Relaxed point defects in Sc2O2S (P63/mmc)

Each is one defect in a periodic cell, named by the atoms that it adds and removes. Nearby atoms may have rearranged, and its site needn't be the most stable one. Unless it was free, the lattice is the bulk crystal's, which may come from another functional.

Sc in place of one O atom (O35S18Sc37, charge -1), loosely relaxed in r2SCAN:
90
Lattice="10.5846 0 0 5.2923 9.1665 0 0 0 12.5433" pbc="T T T"
O 3.615 2.084 0.769
O 6.981 2.067 0.771
O 5.297 5.093 0.79
O 8.717 5.131 0.773
O 12.446 5.139 0.766
O 7.047 8.044 0.769
O 14.106 8.062 0.766
O 10.601 8.163 0.803
Sc 1.999 0.869 1.22
Sc 8.609 0.884 1.222
Sc 10.583 4.37 1.223
Sc 5.288 1.015 1.324
Sc 3.559 4.087 1.299
Sc 7.036 4.076 1.306
Sc 5.288 7.11 1.305
Sc 8.839 7.133 1.308
Sc 12.338 7.126 1.32
Sc 10.599 2.052 2.718
S 1.988 3.184 3.149
S 5.295 3.055 3.17
S 8.619 3.165 3.17
S 3.53 6.113 3.169
S 7.056 6.112 3.169
S 10.583 6.133 3.157
S 5.289 8.933 3.168
S 8.835 9.155 3.155
S 12.337 9.158 3.154
Sc 5.289 1.016 4.947
Sc 8.82 7.129 4.948
Sc 12.348 7.127 4.946
Sc 1.822 0.974 4.974
Sc 8.762 0.99 4.964
Sc 3.548 4.081 4.984
Sc 7.041 4.078 4.98
Sc 10.573 4.149 4.982
Sc 5.29 7.113 4.979
O 10.595 2.045 5.116
O 3.543 2.025 5.492
O 7.031 2.018 5.495
O 5.291 5.093 5.504
O 8.818 5.123 5.498
O 12.341 5.111 5.492
O 7.08 8.135 5.497
O 10.586 8.15 5.467
O 14.087 8.139 5.49
O 1.711 1.044 7.086
O 5.289 1.014 7.115
O 8.875 1.041 7.081
O 10.586 4.029 7.089
O 3.523 4.068 7.122
O 7.058 4.07 7.122
O 5.293 7.141 7.121
O 8.828 7.132 7.122
O 12.34 7.133 7.115
Sc 3.526 2.037 7.626
Sc 7.057 2.036 7.624
Sc 5.292 5.095 7.634
Sc 8.818 5.095 7.632
Sc 12.348 5.094 7.626
Sc 7.056 8.149 7.631
Sc 10.585 8.149 7.621
Sc 14.111 8.153 7.622
Sc 10.584 2.041 7.675
S 3.515 0.004 9.392
S 7.066 0.005 9.383
S 10.585 0.005 9.415
S 5.291 3.049 9.379
S 8.823 3.053 9.411
S 12.344 3.053 9.411
S 7.059 6.112 9.389
S 10.583 6.095 9.392
S 14.109 6.112 9.382
Sc 3.547 2.045 11.175
Sc 7.043 2.048 11.175
Sc 5.293 5.089 11.17
Sc 8.804 5.092 11.185
Sc 12.37 5.101 11.175
Sc 7.048 8.134 11.184
Sc 10.583 8.147 11.182
Sc 14.123 8.129 11.173
Sc 10.583 2.036 11.276
O 1.779 1.027 11.714
O 5.301 1.01 11.666
O 8.806 1.009 11.71
O 3.546 4.078 11.659
O 7.032 4.074 11.66
O 10.596 4.085 11.717
O 5.287 7.104 11.66
O 8.834 7.131 11.669
O 12.338 7.141 11.666

Sc in place of one O atom (O35S18Sc37, charge -3), loosely relaxed in r2SCAN:
90
Lattice="10.5846 0 0 5.2923 9.1665 0 0 0 12.5433" pbc="T T T"
O 3.614 2.093 0.765
O 6.977 2.08 0.764
O 5.293 5.102 0.786
O 8.69 5.116 0.774
O 12.473 5.12 0.772
O 7.04 8.047 0.776
O 14.118 8.054 0.775
O 10.592 8.202 0.805
Sc 2.023 0.868 1.226
Sc 8.576 0.882 1.221
Sc 10.579 4.403 1.205
Sc 5.287 1.025 1.318
Sc 3.566 4.09 1.301
Sc 7.023 4.08 1.299
Sc 5.29 7.111 1.307
Sc 8.871 7.123 1.286
Sc 12.311 7.112 1.299
Sc 10.593 2.068 2.716
S 5.293 3.057 3.17
S 1.984 3.175 3.153
S 8.61 3.173 3.167
S 3.531 6.114 3.168
S 7.055 6.113 3.167
S 10.586 6.135 3.164
S 5.289 8.955 3.178
S 8.84 9.154 3.159
S 12.333 9.155 3.157
Sc 1.813 0.969 4.987
Sc 5.292 1.022 4.955
Sc 8.776 0.973 4.975
Sc 3.551 4.079 4.993
Sc 7.034 4.075 4.992
Sc 10.581 4.165 4.984
Sc 5.291 7.122 4.988
Sc 8.832 7.122 4.956
Sc 12.335 7.12 4.961
O 10.589 2.06 5.136
O 3.542 2.015 5.487
O 7.043 2.018 5.485
O 5.291 5.102 5.501
O 8.804 5.111 5.491
O 12.372 5.108 5.487
O 7.093 8.12 5.49
O 14.077 8.118 5.488
O 10.582 8.166 5.466
O 1.753 1.042 7.093
O 5.291 0.994 7.12
O 8.839 1.058 7.089
O 10.58 4.007 7.094
O 3.511 4.082 7.128
O 7.076 4.074 7.128
O 5.289 7.115 7.127
O 8.814 7.146 7.128
O 12.354 7.137 7.125
Sc 3.538 2.043 7.617
Sc 7.048 2.038 7.616
Sc 10.587 2.02 7.635
Sc 5.293 5.082 7.628
Sc 8.833 5.1 7.623
Sc 12.335 5.097 7.623
Sc 10.584 8.136 7.62
Sc 7.047 8.15 7.623
Sc 14.121 8.156 7.617
S 3.517 0.004 9.394
S 7.065 0.002 9.388
S 10.583 0.004 9.403
S 5.291 3.049 9.378
S 12.342 3.05 9.405
S 8.827 3.051 9.41
S 7.062 6.11 9.391
S 10.582 6.095 9.404
S 14.106 6.112 9.385
Sc 3.553 2.051 11.17
Sc 7.037 2.052 11.168
Sc 5.291 5.085 11.165
Sc 8.828 5.102 11.196
Sc 12.343 5.11 11.189
Sc 7.043 8.137 11.189
Sc 10.585 8.127 11.195
Sc 14.126 8.135 11.182
Sc 10.583 2.017 11.274
O 1.787 1.028 11.717
O 5.295 1.008 11.659
O 8.797 1.021 11.71
O 10.595 4.028 11.717
O 3.542 4.08 11.653
O 7.035 4.078 11.652
O 5.289 7.095 11.658
O 8.805 7.156 11.661
O 12.374 7.153 11.66

Sc in place of one O atom (O35S18Sc37, charge +2, atomic moments summing to 0.8 μB), loosely relaxed in r2SCAN:
90
Lattice="10.5846 0 0 5.2923 9.1665 0 0 0 12.5433" pbc="T T T"
O 7.022 2.042 0.777
O 3.58 2.056 0.775
O 5.302 5.097 0.764
O 8.775 5.127 0.773
O 12.386 5.126 0.775
O 7.063 8.087 0.772
O 10.585 8.148 0.816
O 14.098 8.116 0.776
Sc 1.937 0.903 1.249
Sc 8.677 0.939 1.247
Sc 10.568 4.275 1.245
Sc 5.294 1.02 1.326
Sc 3.577 4.101 1.26
Sc 7.03 4.089 1.286
Sc 5.293 7.096 1.281
Sc 8.821 7.129 1.326
Sc 12.35 7.13 1.326
Sc 10.652 2.062 3.002
S 7.056 0.001 3.136
S 5.3 3.062 3.141
S 2.013 3.202 3.089
S 8.62 3.154 3.127
S 3.537 6.114 3.138
S 7.052 6.107 3.141
S 10.582 6.112 3.141
S 5.276 8.934 3.119
S 8.823 9.163 3.142
Sc 5.289 1.018 4.931
Sc 8.817 7.127 4.933
Sc 12.346 7.127 4.929
Sc 1.865 0.937 5.029
Sc 8.706 0.956 5.013
Sc 3.565 4.095 4.974
Sc 7.022 4.087 4.97
Sc 10.562 4.202 5.029
Sc 5.287 7.092 4.97
O 10.592 2.04 5.18
O 10.582 8.147 5.447
O 3.537 2.037 5.473
O 7.034 2.032 5.482
O 5.29 5.092 5.49
O 8.801 5.113 5.487
O 12.352 5.1 5.473
O 7.063 8.122 5.484
O 14.098 8.133 5.479
O 1.732 1.032 7.093
O 5.285 1.013 7.098
O 8.853 1.038 7.08
O 10.579 4.038 7.092
O 3.529 4.076 7.11
O 7.053 4.072 7.112
O 5.287 7.127 7.111
O 8.824 7.134 7.104
O 12.342 7.127 7.096
Sc 3.538 2.042 7.634
Sc 7.043 2.04 7.634
Sc 5.291 5.092 7.643
Sc 8.807 5.103 7.641
Sc 12.355 5.099 7.633
Sc 7.056 8.132 7.64
Sc 10.585 8.148 7.616
Sc 14.108 8.138 7.632
Sc 10.585 2.036 7.651
S 3.513 0.007 9.403
S 7.07 0.007 9.398
S 10.581 0.001 9.394
S 5.291 3.047 9.396
S 1.763 3.053 9.396
S 8.821 3.051 9.394
S 7.058 6.112 9.399
S 10.584 6.094 9.401
S 14.106 6.114 9.395
Sc 10.59 2.038 11.115
Sc 5.298 5.094 11.147
Sc 3.542 2.042 11.172
Sc 7.048 2.041 11.169
Sc 8.811 5.099 11.169
Sc 12.358 5.101 11.17
Sc 7.057 8.135 11.17
Sc 10.587 8.147 11.181
Sc 14.112 8.139 11.17
O 1.721 1.04 11.737
O 5.296 1.007 11.692
O 8.872 1.05 11.738
O 10.581 4.021 11.736
O 3.535 4.08 11.675
O 7.055 4.07 11.679
O 5.286 7.127 11.679
O 8.832 7.135 11.69
O 12.343 7.135 11.691

Sc in place of one O atom (O35S18Sc37, charge +4, atomic moments summing to 0.5 μB), loosely relaxed in r2SCAN:
90
Lattice="10.5846 0 0 5.2923 9.1665 0 0 0 12.5433" pbc="T T T"
O 5.293 5.093 0.742
O 3.563 2.032 0.778
O 7.017 2.031 0.778
O 8.806 5.126 0.779
O 12.362 5.124 0.778
O 7.079 8.118 0.779
O 10.584 8.148 0.818
O 14.088 8.117 0.779
Sc 3.577 4.101 1.248
Sc 7.008 4.1 1.25
Sc 5.291 7.074 1.25
Sc 1.956 0.905 1.264
Sc 8.625 0.905 1.271
Sc 5.29 1.016 1.318
Sc 10.582 4.296 1.263
Sc 8.822 7.13 1.318
Sc 12.346 7.128 1.319
S 8.646 3.142 3.016
S 1.943 3.155 3.024
S 5.283 8.975 3.015
S 3.53 0 3.141
S 5.294 3.066 3.124
S 3.539 6.107 3.124
S 7.049 6.107 3.123
S 10.586 6.111 3.14
S 12.343 9.163 3.139
Sc 10.589 2.045 3.263
Sc 5.293 1.021 4.931
Sc 8.818 7.128 4.93
Sc 12.352 7.128 4.93
Sc 3.578 4.102 4.97
Sc 7.011 4.102 4.967
Sc 5.295 7.075 4.967
Sc 1.935 0.923 5.074
Sc 8.654 0.922 5.065
Sc 10.587 4.268 5.074
O 10.587 2.038 5.242
O 10.585 8.147 5.44
O 3.551 2.05 5.466
O 7.037 2.05 5.463
O 5.293 5.092 5.483
O 8.801 5.103 5.464
O 12.372 5.104 5.466
O 7.056 8.125 5.464
O 14.116 8.125 5.462
O 1.747 1.03 7.092
O 5.294 1.015 7.095
O 8.84 1.03 7.088
O 3.536 4.079 7.104
O 7.051 4.079 7.102
O 10.586 4.055 7.092
O 5.293 7.122 7.101
O 8.824 7.132 7.094
O 12.347 7.132 7.095
Sc 7.035 2.05 7.645
Sc 10.586 2.038 7.646
Sc 3.555 2.051 7.648
Sc 8.8 5.109 7.647
Sc 12.373 5.109 7.649
Sc 7.06 8.123 7.647
Sc 10.587 8.149 7.618
Sc 14.113 8.124 7.644
Sc 5.294 5.094 7.652
S 3.506 0.011 9.414
S 7.079 0.012 9.414
S 5.293 3.048 9.402
S 1.769 3.056 9.378
S 8.815 3.057 9.377
S 7.062 6.114 9.403
S 10.584 6.086 9.414
S 14.108 6.115 9.403
S 5.291 9.16 9.377
Sc 10.585 2.036 10.989
Sc 5.294 5.093 11.127
Sc 3.535 2.039 11.166
Sc 7.053 2.038 11.168
Sc 8.818 5.096 11.166
Sc 12.354 5.096 11.166
Sc 7.058 8.144 11.167
Sc 10.586 8.148 11.177
Sc 14.112 8.144 11.169
O 5.292 1.015 11.693
O 3.525 4.072 11.678
O 7.061 4.071 11.679
O 5.293 7.134 11.68
O 8.822 7.13 11.695
O 12.346 7.129 11.694
O 1.656 1.08 11.782
O 8.93 1.081 11.786
O 10.584 3.948 11.782

Sc in place of one S atom (O36S17Sc37, charge +1), relaxed in r2SCAN:
90
Lattice="10.5846 0 0 5.2923 9.1665 0 0 0 12.5433" pbc="T T T"
O 3.603 2.089 0.769
O 6.983 2.088 0.77
O 5.292 5.13 0.804
O 8.827 5.084 0.821
O 12.34 5.084 0.819
O 7.069 8.147 0.8
O 10.583 8.149 0.826
O 14.098 8.144 0.797
O 10.585 1.913 0.969
Sc 1.927 1.004 1.195
Sc 8.66 0.998 1.196
Sc 5.293 1.023 1.335
Sc 3.554 4.107 1.316
Sc 7.032 4.107 1.311
Sc 10.584 4.088 1.31
Sc 8.822 7.121 1.336
Sc 12.344 7.121 1.334
Sc 5.293 7.163 1.338
S 3.505 0.01 3.136
S 7.08 0.01 3.136
Sc 10.586 1.357 3.137
S 1.818 3.03 3.136
S 8.768 3.026 3.136
S 5.293 3.08 3.135
S 7.049 6.142 3.135
S 10.586 6.082 3.135
S 14.12 6.147 3.135
Sc 5.293 1.023 4.936
Sc 8.822 7.121 4.936
Sc 12.345 7.121 4.937
Sc 5.292 7.163 4.933
Sc 3.554 4.108 4.956
Sc 7.031 4.108 4.96
Sc 10.584 4.087 4.962
Sc 1.929 1.005 5.078
Sc 8.659 1 5.076
O 10.586 1.912 5.301
O 10.583 8.148 5.445
O 3.605 2.089 5.503
O 6.982 2.089 5.502
O 5.292 5.13 5.468
O 8.827 5.085 5.451
O 12.341 5.085 5.452
O 7.068 8.147 5.47
O 14.099 8.144 5.474
O 5.293 1.001 7.121
O 10.583 4.019 7.059
O 3.534 4.101 7.112
O 7.05 4.1 7.112
O 8.826 7.116 7.093
O 12.34 7.115 7.095
O 5.292 7.155 7.108
O 1.783 1.031 7.152
O 8.804 1.031 7.153
Sc 10.585 2.013 7.63
Sc 5.292 5.128 7.625
Sc 8.822 5.086 7.62
Sc 12.347 5.085 7.619
Sc 7.066 8.137 7.637
Sc 10.585 8.142 7.62
Sc 14.103 8.136 7.637
Sc 3.559 2.059 7.659
Sc 7.028 2.057 7.658
S 5.292 3.076 9.408
S 8.827 3.063 9.407
S 12.34 3.063 9.407
S 7.062 6.116 9.407
S 10.582 6.082 9.407
S 14.103 6.115 9.407
S 5.291 9.166 9.407
S 8.829 9.156 9.408
S 12.337 9.156 9.408
Sc 10.585 2.013 11.186
Sc 3.559 2.057 11.156
Sc 7.029 2.056 11.157
Sc 5.292 5.128 11.19
Sc 8.823 5.086 11.195
Sc 12.348 5.085 11.196
Sc 7.066 8.137 11.177
Sc 10.585 8.142 11.194
Sc 14.103 8.136 11.177
O 1.782 1.031 11.663
O 5.293 1.001 11.694
O 8.804 1.03 11.663
O 3.534 4.1 11.703
O 7.05 4.1 11.703
O 8.826 7.114 11.721
O 12.34 7.114 11.72
O 5.292 7.155 11.707
O 10.583 4.017 11.756

Sc in place of one S atom (O36S17Sc37, charge +3), loosely relaxed in r2SCAN:
90
Lattice="10.5846 0 0 5.2923 9.1665 0 0 0 12.5433" pbc="T T T"
O 3.576 2.063 0.779
O 7.008 2.062 0.78
O 5.292 5.133 0.796
O 8.821 5.088 0.812
O 12.348 5.09 0.809
O 7.068 8.13 0.798
O 14.1 8.129 0.797
O 10.584 8.151 0.833
O 10.586 1.906 1.102
Sc 1.943 0.941 1.183
Sc 8.642 0.94 1.187
Sc 5.292 1.023 1.341
Sc 3.571 4.114 1.296
Sc 7.015 4.113 1.293
Sc 10.585 4.161 1.278
Sc 5.293 7.146 1.327
Sc 8.826 7.119 1.339
Sc 12.342 7.119 1.338
S 3.497 0.011 3.136
S 7.083 0.01 3.135
Sc 10.584 1.689 3.136
S 1.877 3.112 3.135
S 5.291 3.079 3.136
S 8.698 3.098 3.135
S 7.041 6.149 3.135
S 10.586 6.088 3.136
S 14.129 6.152 3.136
Sc 5.292 1.022 4.93
Sc 5.293 7.146 4.944
Sc 8.825 7.118 4.932
Sc 12.343 7.118 4.933
Sc 3.57 4.113 4.976
Sc 7.015 4.114 4.978
Sc 10.585 4.159 4.993
Sc 1.944 0.942 5.089
Sc 8.641 0.94 5.085
O 10.586 1.905 5.169
O 10.584 8.15 5.439
O 3.576 2.063 5.492
O 7.008 2.063 5.492
O 5.292 5.133 5.476
O 8.821 5.088 5.46
O 12.347 5.089 5.462
O 7.068 8.131 5.473
O 14.1 8.129 5.474
O 1.756 1.036 7.117
O 5.292 1.005 7.111
O 8.829 1.037 7.116
O 10.584 3.987 7.056
O 3.535 4.09 7.111
O 7.049 4.09 7.11
O 5.292 7.147 7.104
O 8.826 7.115 7.092
O 12.342 7.115 7.093
Sc 5.293 5.119 7.639
Sc 8.819 5.087 7.629
Sc 12.352 5.087 7.629
Sc 7.067 8.122 7.648
Sc 10.585 8.142 7.621
Sc 14.104 8.123 7.647
Sc 10.585 2.015 7.69
Sc 3.559 2.052 7.659
Sc 7.027 2.052 7.657
S 5.292 3.069 9.407
S 8.823 3.052 9.408
S 12.345 3.052 9.408
S 7.063 6.108 9.408
S 10.583 6.075 9.407
S 14.104 6.109 9.407
S 5.291 9.158 9.407
S 8.819 9.159 9.407
S 12.349 9.16 9.406
Sc 10.585 2.015 11.126
Sc 3.56 2.051 11.156
Sc 7.028 2.05 11.158
Sc 5.293 5.117 11.176
Sc 8.819 5.087 11.186
Sc 12.353 5.088 11.186
Sc 7.067 8.122 11.167
Sc 10.585 8.141 11.193
Sc 14.104 8.122 11.168
O 1.757 1.036 11.697
O 5.292 1.005 11.704
O 8.829 1.036 11.7
O 3.536 4.09 11.703
O 7.049 4.089 11.705
O 5.293 7.146 11.711
O 8.826 7.114 11.723
O 12.343 7.116 11.722
O 10.585 3.986 11.759

Sc in place of one S atom (O36S17Sc37, charge +5), loosely relaxed in r2SCAN:
90
Lattice="10.5846 0 0 5.2923 9.1665 0 0 0 12.5433" pbc="T T T"
O 3.547 2.045 0.766
O 10.613 1.999 0.83
O 6.992 2.075 0.76
O 5.296 5.01 0.759
O 12.35 5.097 0.831
O 10.594 8.142 0.832
O 7.042 8.185 0.826
O 8.81 5.085 0.868
Sc 8.764 1.243 1.093
Sc 5.465 6.959 1.09
O 14.449 8.335 1.14
Sc 1.85 1.063 1.226
Sc 5.256 1.032 1.282
Sc 3.525 4.031 1.282
Sc 7.049 4.067 1.325
Sc 10.592 4.073 1.349
Sc 8.826 7.134 1.348
Sc 12.259 7.073 1.309
S 3.47 0.014 3.135
S 7.019 0.038 3.134
S 8.866 2.927 3.133
S 1.749 2.992 3.133
S 5.292 3.05 3.135
S 3.545 6.056 3.134
S 10.588 6.111 3.134
S 6.971 6.213 3.134
Sc 14.48 8.347 3.132
Sc 7.049 4.067 4.944
Sc 10.593 4.072 4.92
Sc 8.827 7.132 4.921
Sc 5.257 1.031 4.987
Sc 1.849 1.063 5.044
Sc 3.525 4.03 4.986
Sc 12.257 7.071 4.956
O 14.463 8.343 5.118
Sc 8.766 1.242 5.174
Sc 5.465 6.962 5.177
O 10.614 2.002 5.441
O 8.811 5.083 5.401
O 12.35 5.096 5.437
O 10.594 8.141 5.437
O 7.046 8.185 5.444
O 3.548 2.044 5.503
O 6.992 2.075 5.509
O 5.295 5.01 5.51
O 12.486 7.204 6.996
O 1.789 1.03 7.13
O 5.288 1.003 7.116
O 3.515 4.073 7.116
O 7.078 4.082 7.111
O 10.598 4.074 7.063
O 8.833 7.137 7.064
O 8.808 1.021 7.154
O 5.292 7.109 7.157
Sc 8.835 5.098 7.611
Sc 12.361 5.105 7.615
Sc 10.606 8.148 7.615
Sc 3.539 2.041 7.672
Sc 7.028 2.064 7.684
Sc 10.623 2.072 7.663
Sc 5.306 5.047 7.684
Sc 7.109 8.158 7.664
Sc 14.157 8.168 7.736
S 0.04 0.02 9.406
S 5.292 3.049 9.405
S 8.844 3.071 9.406
S 12.352 3.082 9.406
S 7.087 6.116 9.406
S 10.63 6.134 9.406
S 14.108 6.116 9.405
S 8.85 9.15 9.405
S 12.357 9.153 9.404
Sc 3.54 2.04 11.139
Sc 7.028 2.062 11.127
Sc 10.623 2.071 11.149
Sc 5.306 5.046 11.127
Sc 7.11 8.159 11.148
Sc 14.156 8.167 11.075
Sc 8.835 5.098 11.202
Sc 12.361 5.104 11.197
Sc 10.606 8.148 11.197
O 1.791 1.03 11.683
O 5.289 1.003 11.696
O 8.808 1.02 11.658
O 3.516 4.072 11.696
O 7.079 4.08 11.701
O 5.293 7.109 11.656
O 8.832 7.137 11.749
O 10.598 4.073 11.75
O 12.484 7.202 11.812

Sc in place of one S atom (O36S17Sc37, charge +2, atomic moments summing to 0.9 μB), loosely relaxed in r2SCAN:
90
Lattice="10.5846 0 0 5.2923 9.1665 0 0 0 12.5433" pbc="T T T"
O 3.589 2.078 0.773
O 6.997 2.076 0.774
O 5.292 5.137 0.805
O 8.824 5.084 0.818
O 12.343 5.084 0.816
O 7.071 8.144 0.799
O 14.096 8.142 0.797
O 10.583 8.152 0.83
O 10.587 1.905 1.018
Sc 1.933 0.983 1.186
Sc 8.656 0.979 1.191
Sc 5.293 1.024 1.341
Sc 3.561 4.113 1.313
Sc 7.024 4.112 1.308
Sc 10.584 4.115 1.303
Sc 8.825 7.12 1.34
Sc 12.342 7.119 1.339
Sc 5.292 7.164 1.341
S 3.499 0.015 3.137
S 7.082 0.014 3.135
Sc 10.582 1.437 3.137
S 1.83 3.06 3.135
S 5.292 3.079 3.136
S 8.751 3.055 3.136
S 7.049 6.147 3.135
S 10.585 6.084 3.136
S 14.12 6.15 3.136
Sc 5.293 1.023 4.931
Sc 8.825 7.119 4.931
Sc 12.342 7.119 4.932
Sc 5.292 7.164 4.93
Sc 3.561 4.113 4.959
Sc 7.024 4.113 4.963
Sc 10.584 4.114 4.968
Sc 1.933 0.983 5.085
Sc 8.655 0.979 5.08
O 10.586 1.905 5.254
O 10.583 8.151 5.441
O 3.59 2.078 5.499
O 6.997 2.077 5.497
O 5.292 5.137 5.466
O 8.825 5.083 5.454
O 12.343 5.084 5.456
O 7.07 8.144 5.472
O 14.096 8.142 5.474
O 1.776 1.038 7.137
O 5.293 1.002 7.116
O 8.81 1.037 7.135
O 10.583 3.996 7.055
O 3.533 4.098 7.109
O 7.05 4.098 7.108
O 8.825 7.114 7.09
O 12.342 7.114 7.091
O 5.292 7.153 7.1
Sc 5.292 5.126 7.627
Sc 8.823 5.086 7.622
Sc 12.347 5.086 7.622
Sc 7.067 8.131 7.64
Sc 10.585 8.14 7.619
Sc 14.103 8.131 7.64
Sc 10.585 2.011 7.66
Sc 3.563 2.059 7.66
Sc 7.024 2.057 7.658
S 5.292 3.077 9.407
S 8.824 3.059 9.407
S 12.343 3.059 9.408
S 7.062 6.113 9.407
S 10.583 6.078 9.407
S 14.105 6.113 9.407
S 5.291 9.161 9.407
S 8.825 9.156 9.407
S 12.343 9.156 9.407
Sc 10.585 2.011 11.155
Sc 3.564 2.057 11.155
Sc 7.025 2.056 11.157
Sc 5.292 5.124 11.188
Sc 8.823 5.087 11.193
Sc 12.348 5.087 11.193
Sc 7.067 8.131 11.174
Sc 10.585 8.139 11.196
Sc 14.103 8.13 11.175
O 1.776 1.038 11.678
O 5.293 1.001 11.699
O 8.81 1.037 11.68
O 3.533 4.098 11.706
O 7.051 4.097 11.707
O 8.825 7.114 11.724
O 12.342 7.114 11.724
O 5.293 7.152 11.715
O 10.584 3.995 11.76

Sc in place of one S atom (O36S17Sc37, charge +4, atomic moments summing to 0.5 μB), loosely relaxed in r2SCAN:
90
Lattice="10.5846 0 0 5.2923 9.1665 0 0 0 12.5433" pbc="T T T"
O 3.588 2.076 0.764
O 6.996 2.075 0.765
O 5.292 5.12 0.779
O 8.824 5.089 0.822
O 12.345 5.091 0.818
O 14.123 8.15 0.805
O 7.044 8.151 0.806
O 10.583 8.159 0.843
Sc 1.97 0.964 1.126
Sc 8.616 0.962 1.129
O 10.586 1.817 1.113
Sc 5.292 1.028 1.329
Sc 3.568 4.115 1.285
Sc 7.017 4.114 1.284
Sc 10.585 4.162 1.29
Sc 5.292 7.106 1.271
Sc 8.823 7.125 1.338
Sc 12.344 7.125 1.338
S 3.461 0.023 3.136
S 7.118 0.023 3.135
Sc 10.586 1.633 3.136
S 1.852 3.088 3.135
S 5.292 3.079 3.136
S 8.729 3.077 3.135
S 10.586 6.099 3.136
S 3.557 6.162 3.136
S 7.027 6.161 3.135
Sc 5.292 1.027 4.943
Sc 8.822 7.123 4.933
Sc 12.345 7.124 4.933
Sc 3.567 4.115 4.986
Sc 7.017 4.115 4.987
Sc 10.585 4.161 4.981
Sc 5.292 7.105 5.001
Sc 1.97 0.964 5.146
Sc 8.615 0.962 5.142
O 10.586 1.817 5.156
O 8.825 5.089 5.45
O 10.584 8.158 5.428
O 3.589 2.076 5.507
O 6.996 2.076 5.507
O 5.292 5.119 5.493
O 12.345 5.091 5.453
O 14.124 8.149 5.466
O 7.044 8.15 5.465
O 10.584 3.967 7.037
O 1.767 1.043 7.145
O 5.292 1.007 7.118
O 8.818 1.043 7.144
O 3.53 4.095 7.119
O 7.054 4.095 7.118
O 5.292 7.136 7.122
O 8.82 7.121 7.083
O 12.348 7.122 7.083
Sc 8.823 5.089 7.626
Sc 12.347 5.089 7.626
Sc 10.585 8.144 7.62
Sc 10.585 2.016 7.716
Sc 3.567 2.06 7.679
Sc 7.019 2.059 7.677
Sc 5.293 5.111 7.66
Sc 7.069 8.12 7.662
Sc 14.101 8.12 7.662
S 5.292 3.072 9.407
S 8.826 3.062 9.408
S 12.341 3.062 9.408
S 7.072 6.108 9.408
S 10.583 6.075 9.407
S 14.096 6.109 9.407
S 5.291 9.153 9.407
S 8.824 9.156 9.407
S 12.344 9.157 9.406
Sc 10.585 2.016 11.101
Sc 3.568 2.059 11.136
Sc 7.019 2.058 11.138
Sc 5.293 5.11 11.155
Sc 8.824 5.089 11.189
Sc 12.348 5.089 11.189
Sc 7.069 8.12 11.153
Sc 10.585 8.143 11.194
Sc 14.101 8.12 11.154
O 1.768 1.042 11.67
O 5.292 1.006 11.697
O 8.818 1.043 11.671
O 3.531 4.095 11.695
O 7.055 4.095 11.696
O 5.293 7.135 11.693
O 8.82 7.121 11.732
O 12.349 7.122 11.731
O 10.585 3.967 11.778
